Relaxed crystal structures

Li4MgN2 (R-3m), relaxed in r2SCAN:
{"group": "R-3m", "cell": {"a": 3.532, "c": 36.08}, "sites": [["N", "6c", 0, 0, 0.7049], ["N", "6c", 0, 0, 0.1231], ["Mg", "6c", 0, 0, 0.3572], ["Li", "6c", 0, 0, 0.0652], ["Li", "6c", 0, 0, 0.7606], ["Li", "6c", 0, 0, 0.4564], ["Li", "6c", 0, 0, 0.8202]]}

Li11Mg2N5 (R3m), relaxed in r2SCAN:
{"group": "R3m", "cell": {"a": 3.511, "c": 46.493}, "sites": [["N", "3a", 0, 0, 0.3333], ["N", "3a", 0, 0, 0.0598], ["N", "3a", 0, 0, 0.4658], ["N", "3a", 0, 0, 0.1997], ["N", "3a", 0, 0, 0.6007], ["Mg", "3a", 0, 0, 0.0108], ["Mg", "3a", 0, 0, 0.3814], ["Li", "3a", 0, 0, 0.7441], ["Li", "3a", 0, 0, 0.1072], ["Li", "3a", 0, 0, 0.8], ["Li", "3a", 0, 0, 0.1546], ["Li", "3a", 0, 0, 0.5097], ["Li", "3a", 0, 0, 0.866], ["Li", "3a", 0, 0, 0.5561], ["Li", "3a", 0, 0, 0.2435], ["Li", "3a", 0, 0, 0.9337], ["Li", "3a", 0, 0, 0.2896], ["Li", "3a", 0, 0, 0.6454]]}

Li4MgN2 (R3m), relaxed in r2SCAN:
{"group": "R3m", "cell": {"a": 3.516, "c": 36.125}, "sites": [["N", "3a", 0, 0, 0.2934], ["N", "3a", 0, 0, 0.7056], ["N", "3a", 0, 0, 0.1196], ["N", "3a", 0, 0, 0.8743], ["Mg", "3a", 0, 0, 0.6443], ["Mg", "3a", 0, 0, 0.0571], ["Li", "3a", 0, 0, 0.3506], ["Li", "3a", 0, 0, 0.7618], ["Li", "3a", 0, 0, 0.455], ["Li", "3a", 0, 0, 0.82], ["Li", "3a", 0, 0, 0.1797], ["Li", "3a", 0, 0, 0.5436], ["Li", "3a", 0, 0, 0.2393], ["Li", "3a", 0, 0, 0.9361]]}

Li5MgZnN3 (R3m), relaxed in r2SCAN:
{"group": "R3m", "cell": {"a": 3.487, "c": 53.07}, "sites": [["N", "3a", 0, 0, 0], ["N", "3a", 0, 0, 0.7201], ["N", "3a", 0, 0, 0.4396], ["N", "3a", 0, 0, 0.1594], ["N", "3a", 0, 0, 0.8807], ["N", "3a", 0, 0, 0.2744], ["Mg", "3a", 0, 0, 0.679], ["Mg", "3a", 0, 0, 0.8385], ["Zn", "3a", 0, 0, 0.3992], ["Zn", "3a", 0, 0, 0.1187], ["Li", "3a", 0, 0, 0.0404], ["Li", "3a", 0, 0, 0.7588], ["Li", "3a", 0, 0, 0.4775], ["Li", "3a", 0, 0, 0.198], ["Li", "3a", 0, 0, 0.5494], ["Li", "3a", 0, 0, 0.2375], ["Li", "3a", 0, 0, 0.9228], ["Li", "3a", 0, 0, 0.61], ["Li", "3a", 0, 0, 0.9633], ["Li", "3a", 0, 0, 0.3177]]}
